Relaxed crystal structures

LaAg2Sb2 (Cmcm), relaxed in r2SCAN+rVV10:
{"group": "Cmcm", "cell": {"a": 4.439, "b": 25.061, "c": 4.412}, "sites": [["La", "4c", 0, 0.1485, 0.25], ["Ag", "4c", 0, 0.5358, 0.25], ["Ag", "4c", 0, 0.9636, 0.25], ["Sb", "4c", 0, 0.3924, 0.25], ["Sb", "4c", 0, 0.7502, 0.25]]}

ScSb2Te2 (R-3m), relaxed in r2SCAN+rVV10:
{"group": "R-3m", "cell": {"a": 4.128, "c": 30.927}, "sites": [["Sc", "3a", 0, 0, 0], ["Te", "6c", 0, 0, 0.3874], ["Sb", "6c", 0, 0, 0.1924]]}

MgSb2Te2 (R-3m), relaxed in r2SCAN+rVV10:
{"group": "R-3m", "cell": {"a": 4.253, "c": 27.682}, "sites": [["Mg", "3a", 0, 0, 0], ["Te", "6c", 0, 0, 0.3912], ["Sb", "6c", 0, 0, 0.1953]]}

Rh2SnSb2 (P63/mmc), relaxed in r2SCAN+rVV10:
{"group": "P6_3/mmc", "cell": {"a": 4.289, "c": 12.882}, "sites": [["Rh", "4f", "1/3", "2/3", 0.1403], ["Sn", "2b", 0, 0, 0.25], ["Sb", "4f", "1/3", "2/3", 0.9264]]}

NaSb2Te2 (R-3m), relaxed in r2SCAN+rVV10:
{"group": "R-3m", "cell": {"a": 4.365, "c": 55.835}, "sites": [["Sb", "3a", 0, 0, 0], ["Sb", "6c", 0, 0, 0.3021], ["Te", "6c", 0, 0, 0.3968], ["Na", "6c", 0, 0, 0.0993], ["Te", "6c", 0, 0, 0.1982], ["Sb", "3b", 0, 0, 0.5]]}

NaSb2Te2 (Immm), relaxed in r2SCAN+rVV10:
{"group": "Immm", "cell": {"a": 4.346, "b": 6.14, "c": 22.921}, "sites": [["Sb", "2a", 0, 0, 0], ["Sb", "2d", 0.5, 0, 0.5], ["Sb", "4j", 0.5, 0, 0.0967], ["Te", "4i", 0, 0, 0.1891], ["Na", "4j", 0.5, 0, 0.2938], ["Te", "4i", 0, 0, 0.4044]]}

MgSb2Te2 (P-3m1), relaxed in r2SCAN+rVV10:
{"group": "P-3m1", "cell": {"a": 4.262, "c": 28.396}, "sites": [["Mg", "1a", 0, 0, 0], ["Te", "2d", "1/3", "2/3", 0.0597], ["Mg", "2d", "2/3", "1/3", 0.1194], ["Te", "2c", 0, 0, 0.1772], ["Sb", "2d", "1/3", "2/3", 0.2489], ["Te", "2d", "2/3", "1/3", 0.3082], ["Sb", "2c", 0, 0, 0.4044], ["Sb", "2d", "1/3", "2/3", 0.4584]]}

LiSb2Te2 (Cm), relaxed in r2SCAN+rVV10:
{"group": "Cm", "cell": {"a": 7.518, "b": 21.636, "c": 4.525, "beta": 126.36}, "sites": [["Li", "4b", 0, 0.2057, 0], ["Sb", "2a", 0.0012, 0, 0.0172], ["Sb", "2a", 0.4993, 0, 0.4546], ["Sb", "4b", 0.0034, 0.4003, 0.0272], ["Te", "4b", 0.4936, 0.3979, 0.4203], ["Te", "4b", 0.4982, 0.1995, 0.4166]]}

KSn2Sb2 (R-3m), relaxed in r2SCAN:
{"group": "R-3m", "cell": {"a": 4.345, "c": 31.15}, "sites": [["K", "3a", 0, 0, 0], ["Sb", "6c", 0, 0, 0.4157], ["Sn", "6c", 0, 0, 0.2047]]}

Sc2NiSb2 (P-4m2), relaxed in r2SCAN:
{"group": "P-4m2", "cell": {"a": 4.228, "c": 6.068}, "sites": [["Ni", "1a", 0, 0, 0], ["Sc", "2g", 0, 0.5, 0.2693], ["Sb", "2g", 0, 0.5, 0.7579]]}

Y2PtSb2 (R3m), relaxed in r2SCAN:
{"group": "R3m", "cell": {"a": 4.56, "c": 22.225}, "sites": [["Sb", "3a", 0, 0, 0], ["Pt", "3a", 0, 0, 0.1315], ["Y", "3a", 0, 0, 0.258], ["Sb", "3a", 0, 0, 0.5029], ["Y", "3a", 0, 0, 0.7446]]}

Sc2PdSb2 (R3m), relaxed in r2SCAN+rVV10:
{"group": "R3m", "cell": {"a": 4.357, "c": 21.09}, "sites": [["Sb", "3a", 0, 0, 0], ["Pd", "3a", 0, 0, 0.1299], ["Sc", "3a", 0, 0, 0.2598], ["Sb", "3a", 0, 0, 0.5089], ["Sc", "3a", 0, 0, 0.7463]]}

Sc2PdSb2 (R3m), relaxed in r2SCAN+rVV10:
{"group": "R3m", "cell": {"a": 4.365, "c": 41.786}, "sites": [["Sb", "3a", 0, 0, 0], ["Pd", "3a", 0, 0, 0.0655], ["Sc", "3a", 0, 0, 0.1308], ["Sb", "3a", 0, 0, 0.2566], ["Sc", "3a", 0, 0, 0.3728], ["Sb", "3a", 0, 0, 0.5107], ["Sc", "3a", 0, 0, 0.6286], ["Sb", "3a", 0, 0, 0.7539], ["Pd", "3a", 0, 0, 0.8195], ["Sc", "3a", 0, 0, 0.8862]]}

Lu2NiSb2 (R3m), relaxed in r2SCAN:
{"group": "R3m", "cell": {"a": 4.37, "c": 21.295}, "sites": [["Sb", "3a", 0, 0, 0], ["Ni", "3a", 0, 0, 0.1282], ["Lu", "3a", 0, 0, 0.2544], ["Sb", "3a", 0, 0, 0.4996], ["Lu", "3a", 0, 0, 0.7454]]}

Lu2NiSb2 (P-4m2), relaxed in r2SCAN:
{"group": "P-4m2", "cell": {"a": 4.336, "c": 6.226}, "sites": [["Ni", "1a", 0, 0, 0], ["Lu", "2g", 0, 0.5, 0.2723], ["Sb", "2g", 0, 0.5, 0.7636]]}

Lu2NiSb2 (I-42d), relaxed in r2SCAN+rVV10:
{"group": "I-42d", "cell": {"a": 6.147, "c": 12.25}, "sites": [["Ni", "4a", 0, 0, 0], ["Sb", "8d", 0.2327, 0.25, 0.125], ["Lu", "8d", 0.7244, 0.25, 0.125]]}
